Relaxed structures from a DFT study of Mn at the Σ5 (001) twist grain boundary in fcc Cu

They can include metastable forms and reference structures, such as a clean host or a free molecule. Learned potentials proposed many of the starting structures, and made any amorphous part.

A periodic cell (Cu149Mn, net moment 4.4 μB), relaxed in r2SCAN with the first 20 atoms held:
150
Lattice="5.6536 5.6536 0 -5.6536 5.6536 0 -2.8221 -0.5261 27.4167" pbc="T T T"
Cu 0.778 2.521 0.184
Cu -0.217 4.824 0.183
Cu -3.695 6.005 0.18
Cu 1.959 6.004 0.18
Cu -1.391 6.999 0.187
Cu 4.263 6.999 0.187
Cu 0.778 8.175 0.184
Cu -0.217 10.479 0.183
Cu -1.39 2.632 25.441
Cu -3.695 3.625 25.447
Cu -5.87 4.803 25.442
Cu -0.216 4.804 25.442
Cu -4.876 7.107 25.445
Cu 0.778 7.106 25.445
Cu -1.39 8.286 25.441
Cu -3.695 9.279 25.447
Cu -2.543 0.307 25.665
Cu -2.543 5.96 25.665
Cu -5.37 3.142 27.379
Cu 0.284 3.142 27.379
Cu -0.875 3.118 1.919
Cu -4.216 4.23 1.917
Cu 1.437 4.229 1.918
Cu -1.99 5.346 1.918
Cu 3.664 5.346 1.918
Cu -3.102 7.655 1.92
Cu 2.552 7.655 1.92
Cu -0.875 8.772 1.92
Cu 0.284 0.847 1.982
Cu 0.283 6.501 1.981
Cu -1.422 1.414 3.721
Cu 0.847 2.552 3.722
Cu -2.546 3.675 3.731
Cu 3.108 3.675 3.731
Cu -0.285 4.797 3.719
Cu -3.669 5.936 3.722
Cu 1.985 5.935 3.721
Cu -1.423 7.067 3.721
Cu 0.846 8.206 3.72
Cu -0.285 10.451 3.718
Cu 0.28 0.848 5.503
Cu -0.849 3.111 5.511
Cu -4.244 4.245 5.512
Cu 1.41 4.243 5.513
Cu -1.979 5.371 5.514
Cu 3.676 5.369 5.511
Cu 0.278 6.501 5.501
Cu -3.113 7.634 5.513
Cu 2.54 7.634 5.509
Cu -0.85 8.764 5.513
Cu -1.416 1.414 7.292
Cu 0.843 2.545 7.298
Cu -2.547 3.676 7.294
Cu -0.285 4.809 7.305
Cu -3.679 5.939 7.298
Cu 1.975 5.94 7.292
Cu -1.415 7.068 7.298
Cu 0.845 8.198 7.292
Cu -2.547 9.331 7.3
Cu -0.285 10.462 7.306
Cu -0.858 3.102 9.085
Cu -4.235 4.236 9.085
Cu 1.413 4.246 9.086
Cu -1.986 5.372 9.086
Cu 3.662 5.381 9.085
Cu -5.377 6.509 9.087
Cu 0.286 6.514 9.086
Cu -3.113 7.635 9.083
Cu 2.54 7.635 9.078
Cu -0.848 8.762 9.086
Cu -5.942 4.809 10.833
Cu -0.288 4.809 10.832
Cu -1.451 1.417 10.899
Cu 0.853 2.538 10.879
Cu -2.548 3.646 10.897
Cu -3.669 5.949 10.88
Cu 1.974 5.972 10.898
Cu -1.426 7.081 10.88
Cu 0.878 8.201 10.898
Cu -2.558 9.323 10.879
Cu -0.76 3.103 12.647
Cu -4.234 4.337 12.645
Cu 1.355 4.353 12.645
Cu -5.485 6.456 12.649
Cu 0.186 6.517 12.649
Cu -0.741 8.819 12.649
Cu -1.933 5.265 12.65
Cu 3.656 5.281 12.651
Cu -3.113 1.987 12.867
Mn -3.111 7.639 12.86
Cu -5.939 4.821 14.596
Cu -0.284 4.822 14.595
Cu -1.443 2.503 14.814
Cu -3.615 3.669 14.811
Cu 2.032 3.694 14.823
Cu -2.598 5.956 14.825
Cu 3.049 5.983 14.812
Cu -4.807 7.139 14.822
Cu 0.872 7.147 14.809
Cu -1.418 8.163 14.826
Cu 0.27 3.155 16.55
Cu -4.268 5.377 16.549
Cu -0.847 0.845 16.556
Cu -3.112 1.998 16.611
Cu -1.957 4.26 16.556
Cu 1.389 5.389 16.554
Cu -0.836 6.494 16.55
Cu -3.112 7.651 16.596
Cu 0.28 8.805 16.555
Cu -1.954 9.926 16.551
Cu 1.978 3.699 18.342
Cu -2.546 5.949 18.341
Cu 3.106 5.947 18.349
Cu -4.814 7.087 18.343
Cu -1.408 8.217 18.342
Cu -1.405 2.562 18.35
Cu -3.675 3.701 18.351
Cu -5.936 4.824 18.357
Cu -0.282 4.824 18.357
Cu 0.838 7.089 18.351
Cu -0.849 0.868 20.133
Cu -3.112 1.998 20.123
Cu -5.371 3.13 20.142
Cu 0.285 3.129 20.141
Cu -1.977 4.259 20.132
Cu -4.241 5.391 20.131
Cu 1.412 5.389 20.132
Cu -0.851 6.523 20.131
Cu -3.112 7.652 20.12
Cu -1.978 9.911 20.13
Cu -2.546 0.302 21.906
Cu -1.422 2.562 21.916
Cu -3.666 3.694 21.916
Cu -5.937 4.833 21.919
Cu -0.283 4.833 21.919
Cu -2.546 5.957 21.906
Cu -4.804 7.08 21.916
Cu 0.849 7.079 21.916
Cu -1.423 8.216 21.916
Cu -3.666 9.347 21.916
Cu -3.101 1.974 23.713
Cu -5.37 3.128 23.651
Cu 0.284 3.129 23.65
Cu -1.989 4.285 23.713
Cu -4.215 5.4 23.714
Cu 1.439 5.4 23.714
Cu -6.527 6.512 23.712
Cu -0.873 6.512 23.711
Cu -3.101 7.627 23.713
Cu -1.989 9.938 23.712

A periodic cell (Cu149Mn, net moment 4.5 μB), relaxed in r2SCAN with the first 20 atoms held:
150
Lattice="5.6536 5.6536 0 -5.6536 5.6536 0 -2.8221 -0.5261 27.4167" pbc="T T T"
Cu 0.778 2.521 0.184
Cu -0.217 4.824 0.183
Cu -3.695 6.005 0.18
Cu 1.959 6.004 0.18
Cu -1.391 6.999 0.187
Cu 4.263 6.999 0.187
Cu 0.778 8.175 0.184
Cu -0.217 10.479 0.183
Cu -1.39 2.632 25.441
Cu -3.695 3.625 25.447
Cu -5.87 4.803 25.442
Cu -0.216 4.804 25.442
Cu -4.876 7.107 25.445
Cu 0.778 7.106 25.445
Cu -1.39 8.286 25.441
Cu -3.695 9.279 25.447
Cu -2.543 0.307 25.665
Cu -2.543 5.96 25.665
Cu -5.37 3.142 27.379
Cu 0.284 3.142 27.379
Cu -0.875 3.119 1.919
Cu -4.216 4.23 1.917
Cu 1.437 4.229 1.917
Cu -1.99 5.346 1.918
Cu 3.664 5.346 1.918
Cu -3.102 7.656 1.919
Cu 2.552 7.656 1.92
Cu -0.875 8.772 1.919
Cu 0.283 0.847 1.981
Cu 0.283 6.5 1.981
Cu -1.422 1.414 3.72
Cu 0.846 2.553 3.72
Cu -2.546 3.675 3.73
Cu 3.107 3.675 3.73
Cu -0.285 4.798 3.719
Cu -3.669 5.935 3.72
Cu 1.985 5.935 3.721
Cu -1.422 7.067 3.721
Cu 0.846 8.207 3.72
Cu -0.285 10.451 3.719
Cu 0.279 0.849 5.501
Cu -0.85 3.11 5.512
Cu -4.243 4.244 5.512
Cu 1.41 4.244 5.512
Cu -1.979 5.37 5.513
Cu 3.674 5.371 5.512
Cu 0.279 6.501 5.502
Cu -3.113 7.634 5.509
Cu 2.54 7.634 5.509
Cu -0.85 8.763 5.512
Cu -1.417 1.414 7.294
Cu 0.844 2.548 7.295
Cu -2.545 3.677 7.297
Cu -0.285 4.809 7.307
Cu -3.679 5.941 7.293
Cu 1.972 5.939 7.295
Cu -1.416 7.065 7.295
Cu 0.845 8.199 7.294
Cu -2.547 9.329 7.296
Cu -0.285 10.462 7.303
Cu -0.852 3.106 9.091
Cu -4.237 4.245 9.082
Cu 1.415 4.244 9.09
Cu -1.989 5.374 9.09
Cu 3.663 5.373 9.082
Cu -5.376 6.513 9.083
Cu 0.279 6.511 9.091
Cu -3.114 7.635 9.076
Cu 2.54 7.635 9.075
Cu -0.85 8.757 9.082
Cu -5.942 4.81 10.825
Cu -0.288 4.81 10.841
Cu -1.441 1.419 10.883
Cu 0.87 2.535 10.887
Cu -2.561 3.653 10.886
Cu -3.678 5.964 10.883
Cu 1.987 5.966 10.887
Cu -1.444 7.084 10.888
Cu 0.867 8.2 10.881
Cu -2.55 9.309 10.881
Cu -0.798 3.117 12.617
Cu -4.273 4.306 12.627
Cu 1.405 4.299 12.614
Cu -1.985 5.32 12.619
Cu 3.694 5.312 12.632
Cu -5.438 6.48 12.631
Cu 0.225 6.506 12.618
Cu -0.79 8.795 12.629
Cu -3.113 1.987 12.846
Cu -3.113 7.641 12.846
Cu -5.939 4.821 14.576
Mn -0.284 4.82 14.584
Cu -1.468 2.454 14.796
Cu 2.087 3.643 14.792
Cu -3.583 3.706 14.792
Cu 3.018 5.945 14.794
Cu -2.651 6.007 14.795
Cu -4.818 7.177 14.791
Cu 0.896 7.194 14.792
Cu -1.405 8.126 14.796
Cu -0.849 0.834 16.541
Cu -4.275 5.39 16.54
Cu 0.283 8.815 16.54
Cu -1.947 9.912 16.542
Cu -3.112 1.998 16.606
Cu 0.272 3.136 16.558
Cu -1.971 4.268 16.56
Cu 1.403 5.38 16.558
Cu -0.838 6.512 16.559
Cu -3.112 7.651 16.606
Cu -1.41 2.561 18.347
Cu -3.683 3.703 18.35
Cu 1.98 3.696 18.348
Cu 3.115 5.946 18.348
Cu -2.548 5.951 18.346
Cu -4.817 7.08 18.349
Cu 0.842 7.09 18.348
Cu -1.404 8.224 18.349
Cu -5.936 4.824 18.356
Cu -0.282 4.823 18.351
Cu -0.849 0.869 20.136
Cu -3.111 1.998 20.122
Cu -5.372 3.129 20.145
Cu 0.282 3.128 20.139
Cu -1.978 4.259 20.129
Cu -4.241 5.388 20.135
Cu 1.413 5.389 20.129
Cu -0.849 6.522 20.129
Cu -3.111 7.651 20.123
Cu -1.978 9.913 20.135
Cu -2.546 0.304 21.908
Cu -1.422 2.563 21.916
Cu -3.666 3.692 21.918
Cu -5.937 4.832 21.919
Cu -0.283 4.832 21.916
Cu -2.545 5.956 21.906
Cu -4.804 7.08 21.918
Cu 0.849 7.079 21.915
Cu -1.423 8.215 21.918
Cu -3.667 9.347 21.916
Cu -3.101 1.973 23.715
Cu -5.37 3.128 23.651
Cu 0.284 3.129 23.65
Cu -1.989 4.284 23.712
Cu -4.214 5.4 23.714
Cu 1.439 5.4 23.713
Cu -6.527 6.512 23.712
Cu -0.873 6.511 23.711
Cu -3.101 7.627 23.715
Cu -1.99 9.938 23.712

A periodic cell (Cu149Mn, net moment 4.1 μB), relaxed in r2SCAN with the first 20 atoms held:
150
Lattice="5.6536 5.6536 0 -5.6536 5.6536 0 -2.8221 -0.5261 27.4167" pbc="T T T"
Cu 0.778 2.521 0.184
Cu -0.217 4.824 0.183
Cu -3.695 6.005 0.18
Cu 1.959 6.004 0.18
Cu -1.391 6.999 0.187
Cu 4.263 6.999 0.187
Cu 0.778 8.175 0.184
Cu -0.217 10.479 0.183
Cu -1.39 2.632 25.441
Cu -3.695 3.625 25.447
Cu -5.87 4.803 25.442
Cu -0.216 4.804 25.442
Cu -4.876 7.107 25.445
Cu 0.778 7.106 25.445
Cu -1.39 8.286 25.441
Cu -3.695 9.279 25.447
Cu -2.543 0.307 25.665
Cu -2.543 5.96 25.665
Cu -5.37 3.142 27.379
Cu 0.284 3.142 27.379
Cu -0.873 3.116 1.92
Cu -4.215 4.227 1.916
Cu 1.439 4.226 1.916
Cu -1.988 5.343 1.918
Cu 3.666 5.342 1.918
Cu -3.1 7.652 1.921
Cu 2.553 7.652 1.92
Cu -0.873 8.769 1.92
Cu 0.285 0.844 1.982
Cu 0.284 6.497 1.982
Cu -1.419 1.407 3.72
Cu 0.851 2.547 3.719
Cu -2.544 3.67 3.729
Cu 3.111 3.668 3.732
Cu -0.282 4.792 3.72
Cu -3.665 5.929 3.722
Cu 1.987 5.928 3.72
Cu -1.419 7.061 3.723
Cu 0.849 8.2 3.721
Cu -0.281 10.444 3.718
Cu 0.285 0.841 5.498
Cu -0.847 3.101 5.508
Cu -4.239 4.234 5.513
Cu 1.415 4.235 5.512
Cu -1.973 5.361 5.516
Cu 3.682 5.361 5.509
Cu 0.283 6.493 5.505
Cu -3.108 7.623 5.514
Cu 2.545 7.622 5.507
Cu -0.846 8.754 5.515
Cu -1.409 1.401 7.296
Cu 0.844 2.533 7.29
Cu -2.539 3.656 7.293
Cu -0.275 4.793 7.306
Cu -3.676 5.923 7.297
Cu 1.986 5.929 7.291
Cu -1.409 7.053 7.305
Cu 0.853 8.19 7.297
Cu -2.542 9.322 7.297
Cu -0.279 10.457 7.3
Cu -0.835 3.081 9.095
Cu -4.231 4.224 9.091
Cu 1.425 4.229 9.089
Cu -1.983 5.34 9.08
Cu 3.667 5.37 9.091
Cu -5.372 6.489 9.095
Cu 0.303 6.494 9.085
Cu -3.122 7.622 9.069
Cu 2.555 7.627 9.086
Cu -0.844 8.759 9.079
Cu -5.953 4.781 10.845
Cu -0.257 4.766 10.847
Cu -1.428 1.41 10.91
Cu 0.896 2.499 10.905
Cu -2.525 3.644 10.906
Cu -3.687 5.914 10.901
Cu 1.989 5.966 10.908
Mn -1.439 7.06 10.926
Cu 0.899 8.193 10.911
Cu -2.565 9.328 10.902
Cu -4.255 4.294 12.65
Cu 1.403 4.288 12.647
Cu -0.746 3.096 12.659
Cu -1.952 5.249 12.687
Cu 3.691 5.301 12.662
Cu -5.43 6.45 12.651
Cu 0.258 6.451 12.673
Cu -0.756 8.792 12.682
Cu -3.095 1.991 12.876
Cu -3.122 7.634 12.895
Cu -5.942 4.836 14.605
Cu -0.279 4.825 14.6
Cu -1.453 2.517 14.822
Cu -3.613 3.692 14.821
Cu 2.038 3.688 14.822
Cu -2.617 5.993 14.817
Cu 3.031 5.991 14.812
Cu -4.807 7.171 14.807
Cu 0.856 7.181 14.817
Cu -1.451 8.168 14.829
Cu -0.849 0.858 16.549
Cu -4.273 5.398 16.548
Cu 1.38 5.396 16.547
Cu -3.12 2.01 16.613
Cu 0.264 3.164 16.551
Cu -1.962 4.284 16.552
Cu -0.846 6.51 16.55
Cu -3.124 7.662 16.611
Cu 0.266 8.823 16.554
Cu -1.963 9.938 16.552
Cu -1.413 2.576 18.346
Cu -3.683 3.713 18.347
Cu 1.97 3.712 18.346
Cu -2.551 5.96 18.346
Cu 3.102 5.958 18.346
Cu -4.823 7.097 18.348
Cu 0.832 7.098 18.348
Cu -1.413 8.229 18.345
Cu -5.942 4.837 18.356
Cu -0.288 4.836 18.357
Cu -0.856 0.878 20.133
Cu -3.116 2.007 20.122
Cu -5.375 3.138 20.141
Cu 0.278 3.138 20.142
Cu -1.982 4.267 20.131
Cu -4.245 5.399 20.132
Cu 1.408 5.398 20.132
Cu -0.855 6.531 20.133
Cu -3.116 7.66 20.121
Cu -1.982 9.92 20.13
Cu -2.549 0.308 21.907
Cu -1.426 2.569 21.917
Cu -3.67 3.7 21.915
Cu -5.94 4.838 21.918
Cu -0.286 4.838 21.918
Cu -2.549 5.962 21.907
Cu -4.808 7.085 21.916
Cu 0.846 7.085 21.916
Cu -1.425 8.222 21.917
Cu -3.669 9.353 21.915
Cu -3.102 1.977 23.713
Cu -5.371 3.132 23.65
Cu 0.283 3.132 23.65
Cu -1.991 4.288 23.713
Cu -4.216 5.403 23.714
Cu 1.437 5.403 23.714
Cu -6.528 6.515 23.711
Cu -0.875 6.515 23.712
Cu -3.102 7.631 23.713
Cu -1.991 9.941 23.713

A periodic cell (Cu149Mn, net moment 4.2 μB), relaxed in r2SCAN with the first 20 atoms held:
150
Lattice="5.6536 5.6536 0 -5.6536 5.6536 0 -2.8221 -0.5261 27.4167" pbc="T T T"
Cu 0.778 2.521 0.184
Cu -0.217 4.824 0.183
Cu -3.695 6.005 0.18
Cu 1.959 6.004 0.18
Cu -1.391 6.999 0.187
Cu 4.263 6.999 0.187
Cu 0.778 8.175 0.184
Cu -0.217 10.479 0.183
Cu -1.39 2.632 25.441
Cu -3.695 3.625 25.447
Cu -5.87 4.803 25.442
Cu -0.216 4.804 25.442
Cu -4.876 7.107 25.445
Cu 0.778 7.106 25.445
Cu -1.39 8.286 25.441
Cu -3.695 9.279 25.447
Cu -2.543 0.307 25.665
Cu -2.543 5.96 25.665
Cu -5.37 3.142 27.379
Cu 0.284 3.142 27.379
Cu -0.878 3.117 1.918
Cu -4.22 4.228 1.918
Cu 1.434 4.228 1.918
Cu -1.993 5.344 1.918
Cu 3.661 5.344 1.918
Cu -3.105 7.653 1.921
Cu 2.549 7.654 1.92
Cu -0.878 8.77 1.918
Cu 0.28 0.845 1.982
Cu 0.279 6.499 1.982
Cu -1.428 1.412 3.719
Cu 0.84 2.549 3.722
Cu -2.552 3.673 3.731
Cu 3.103 3.671 3.729
Cu -0.292 4.793 3.718
Cu -3.675 5.932 3.723
Cu 1.979 5.932 3.72
Cu -1.429 7.064 3.721
Cu 0.839 8.204 3.719
Cu -0.291 10.448 3.72
Cu 0.27 0.842 5.505
Cu -0.859 3.105 5.512
Cu -4.252 4.239 5.516
Cu 1.403 4.238 5.509
Cu -1.989 5.367 5.516
Cu 3.666 5.367 5.509
Cu 0.27 6.495 5.498
Cu -3.124 7.628 5.514
Cu 2.529 7.629 5.507
Cu -0.859 8.759 5.512
Cu -1.436 1.405 7.29
Cu 0.828 2.542 7.297
Cu -2.556 3.668 7.299
Cu -0.29 4.802 7.3
Cu -3.693 5.933 7.305
Cu 1.962 5.932 7.296
Cu -1.424 7.063 7.295
Cu 0.834 8.187 7.291
Cu -2.559 9.33 7.292
Cu -0.3 10.452 7.306
Cu -0.871 3.098 9.091
Cu -4.255 4.219 9.084
Cu 1.394 4.24 9.094
Cu -1.988 5.366 9.078
Cu 3.641 5.358 9.095
Cu -5.409 6.505 9.081
Cu 0.275 6.509 9.093
Cu -3.126 7.644 9.07
Cu 2.533 7.62 9.086
Cu -0.866 8.749 9.09
Cu -5.985 4.779 10.848
Cu -0.316 4.82 10.845
Cu -1.453 1.394 10.908
Cu 0.818 2.556 10.901
Cu -2.554 3.624 10.91
Cu 1.967 5.949 10.909
Mn -3.689 5.961 10.926
Cu -1.422 7.086 10.904
Cu 0.872 8.187 10.906
Cu -2.597 9.281 10.905
Cu 1.352 4.3 12.648
Cu -0.807 8.771 12.649
Cu -0.802 3.123 12.652
Cu -4.3 4.265 12.669
Cu -1.96 5.279 12.685
Cu 3.651 5.267 12.662
Cu -5.5 6.472 12.687
Cu 0.206 6.483 12.659
Cu -3.109 1.968 12.875
Cu -3.12 7.65 12.895
Cu -5.934 4.814 14.6
Cu -0.27 4.824 14.605
Cu -1.421 2.501 14.824
Cu -3.582 3.685 14.819
Cu 2.063 3.693 14.809
Cu -2.594 5.989 14.827
Cu 3.062 5.991 14.82
Cu -4.772 7.16 14.814
Cu 0.88 7.166 14.808
Cu -1.425 8.157 14.826
Cu 0.289 3.16 16.549
Cu -4.254 5.387 16.549
Cu 1.401 5.391 16.548
Cu 0.287 8.814 16.548
Cu -0.824 0.849 16.551
Cu -3.1 2.005 16.613
Cu -1.94 4.276 16.556
Cu -0.824 6.504 16.552
Cu -3.101 7.663 16.611
Cu -1.945 9.93 16.553
Cu -2.534 0.301 18.345
Cu -1.394 2.57 18.346
Cu -3.666 3.707 18.348
Cu 1.987 3.708 18.348
Cu -2.535 5.955 18.345
Cu -4.804 7.092 18.347
Cu 0.848 7.093 18.347
Cu -1.395 8.225 18.346
Cu -5.925 4.829 18.357
Cu -0.27 4.83 18.357
Cu -0.842 0.873 20.132
Cu -3.103 2.003 20.121
Cu -5.362 3.134 20.142
Cu 0.291 3.133 20.142
Cu -1.969 4.263 20.13
Cu -4.233 5.395 20.132
Cu 1.421 5.396 20.132
Cu -0.842 6.527 20.131
Cu -3.103 7.656 20.121
Cu -1.97 9.917 20.131
Cu -2.54 0.306 21.907
Cu -1.417 2.566 21.916
Cu -3.661 3.697 21.916
Cu -5.931 4.836 21.918
Cu -0.278 4.836 21.918
Cu -2.54 5.96 21.906
Cu -4.799 7.083 21.916
Cu 0.854 7.083 21.916
Cu -1.417 8.219 21.916
Cu -3.661 9.351 21.916
Cu -3.098 1.975 23.713
Cu -5.367 3.13 23.65
Cu 0.287 3.131 23.651
Cu -1.986 4.286 23.712
Cu -4.211 5.402 23.715
Cu 1.442 5.402 23.714
Cu -6.524 6.514 23.711
Cu -0.87 6.513 23.711
Cu -3.098 7.629 23.713
Cu -1.986 9.94 23.712

A periodic cell (Cu149Mn, net moment 4.2 μB), relaxed in r2SCAN with the first 20 atoms held:
150
Lattice="5.6536 5.6536 0 -5.6536 5.6536 0 -2.8221 -0.5261 27.4167" pbc="T T T"
Cu 0.778 2.521 0.184
Cu -0.217 4.824 0.183
Cu -3.695 6.005 0.18
Cu 1.959 6.004 0.18
Cu -1.391 6.999 0.187
Cu 4.263 6.999 0.187
Cu 0.778 8.175 0.184
Cu -0.217 10.479 0.183
Cu -1.39 2.632 25.441
Cu -3.695 3.625 25.447
Cu -5.87 4.803 25.442
Cu -0.216 4.804 25.442
Cu -4.876 7.107 25.445
Cu 0.778 7.106 25.445
Cu -1.39 8.286 25.441
Cu -3.695 9.279 25.447
Cu -2.543 0.307 25.665
Cu -2.543 5.96 25.665
Cu -5.37 3.142 27.379
Cu 0.284 3.142 27.379
Cu -0.871 3.12 1.92
Cu -4.214 4.231 1.917
Cu 1.44 4.231 1.918
Cu -1.987 5.347 1.919
Cu 3.666 5.347 1.919
Cu -3.099 7.657 1.92
Cu 2.555 7.657 1.919
Cu -0.872 8.774 1.92
Cu 0.286 0.848 1.98
Cu 0.286 6.502 1.98
Cu -1.416 1.416 3.719
Cu 0.853 2.555 3.722
Cu -2.541 3.678 3.73
Cu 3.113 3.678 3.733
Cu -0.278 4.801 3.718
Cu -3.664 5.939 3.72
Cu 1.991 5.937 3.722
Cu -1.417 7.071 3.722
Cu 0.852 8.208 3.719
Cu -0.28 10.454 3.72
Cu 0.287 0.852 5.502
Cu -0.841 3.116 5.509
Cu -4.235 4.246 5.509
Cu 1.419 4.247 5.516
Cu -1.972 5.375 5.509
Cu 3.682 5.374 5.515
Cu 0.288 6.506 5.502
Cu -3.103 7.638 5.515
Cu 2.551 7.637 5.507
Cu -0.841 8.769 5.516
Cu -1.407 1.424 7.291
Cu 0.852 2.548 7.295
Cu -2.535 3.682 7.298
Cu -0.28 4.814 7.3
Cu -3.668 5.938 7.29
Cu 1.983 5.947 7.296
Cu -1.4 7.069 7.297
Cu 0.863 8.206 7.291
Cu -2.534 9.336 7.307
Cu -0.27 10.471 7.307
Cu -0.848 3.106 9.092
Cu 1.414 4.25 9.077
Cu -4.216 4.258 9.095
Cu -1.968 5.376 9.093
Cu 3.679 5.397 9.085
Cu -5.362 6.52 9.091
Cu 0.298 6.517 9.092
Cu -3.102 7.624 9.069
Cu 2.548 7.648 9.086
Cu -0.818 8.763 9.08
Cu -5.9 4.838 10.848
Cu -0.262 4.797 10.844
Cu -1.447 1.43 10.909
Cu 0.848 2.531 10.901
Cu -2.542 3.667 10.908
Cu -3.631 5.99 10.905
Cu 1.979 5.992 10.912
Cu -1.391 7.061 10.902
Cu 0.879 8.223 10.907
Mn -2.538 9.308 10.924
Cu -0.78 3.135 12.658
Cu -4.229 4.349 12.656
Cu 1.381 4.334 12.678
Cu -1.931 5.317 12.653
Cu 3.721 5.35 12.675
Cu -5.421 6.5 12.651
Cu 0.229 6.494 12.654
Cu -0.726 8.799 12.687
Cu -3.118 2.005 12.876
Cu -3.106 7.63 12.894
Cu -5.943 4.827 14.599
Cu -0.3 4.819 14.605
Cu -1.452 2.486 14.815
Cu -3.628 3.661 14.819
Cu 2.029 3.663 14.825
Cu -2.628 5.959 14.811
Cu 3.015 5.969 14.822
Cu -4.8 7.147 14.82
Cu 0.848 7.151 14.819
Cu -1.455 8.144 14.82
Cu -0.854 0.837 16.549
Cu -3.125 1.992 16.613
Cu 0.258 3.146 16.551
Cu -1.97 4.259 16.55
Cu -4.278 5.374 16.551
Cu 1.37 5.375 16.553
Cu -0.856 6.49 16.55
Cu -3.124 7.641 16.612
Cu 0.257 8.802 16.551
Cu -1.969 9.918 16.551
Cu -1.416 2.559 18.347
Cu -3.689 3.696 18.347
Cu 1.966 3.695 18.346
Cu -2.556 5.941 18.347
Cu 3.098 5.943 18.346
Cu -4.827 7.081 18.347
Cu 0.826 7.082 18.347
Cu -1.418 8.214 18.347
Cu -5.948 4.82 18.357
Cu -0.295 4.819 18.357
Cu -0.859 0.865 20.133
Cu -3.12 1.994 20.121
Cu -5.379 3.125 20.141
Cu 0.275 3.125 20.141
Cu -1.987 4.253 20.132
Cu -4.249 5.386 20.132
Cu 1.404 5.386 20.131
Cu -0.859 6.519 20.132
Cu -3.12 7.647 20.122
Cu -1.986 9.908 20.131
Cu -2.552 0.3 21.907
Cu -1.428 2.56 21.917
Cu -3.672 3.691 21.916
Cu -5.943 4.83 21.918
Cu -0.289 4.83 21.917
Cu -2.551 5.954 21.907
Cu -4.81 7.077 21.916
Cu 0.843 7.077 21.915
Cu -1.428 8.214 21.916
Cu -3.672 9.345 21.916
Cu -3.104 1.972 23.713
Cu -5.373 3.127 23.651
Cu 0.281 3.128 23.651
Cu -1.992 4.283 23.712
Cu -4.218 5.399 23.714
Cu 1.436 5.399 23.713
Cu -6.529 6.51 23.712
Cu -0.876 6.511 23.711
Cu -3.103 7.626 23.713
Cu -1.992 9.937 23.713
